Relaxed crystal structures

AlTa2O6 (P42/mnm), relaxed in r2SCAN:
{"group": "P4_2/mnm", "cell": {"a": 4.632, "c": 8.98}, "sites": [["Al", "2a", 0, 0, 0], ["Ta", "4e", 0, 0, 0.3392], ["O", "4f", 0.2859, 0.2859, 0], ["O", "8j", 0.3053, 0.3053, 0.3398]]}

AlTaO4 (C2/m), relaxed in PBEsol:
{"group": "C2/m", "cell": {"a": 12.155, "b": 3.782, "c": 6.454, "beta": 107.73}, "sites": [["Ta", "4i", 0.1058, 0, 0.7319], ["Al", "4i", 0.2009, 0, 0.3205], ["O", "4i", 0.1412, 0, 0.0251], ["O", "4i", 0.2623, 0, 0.6423], ["O", "4i", 0.0574, 0, 0.365], ["O", "4i", 0.3585, 0, 0.2978]]}
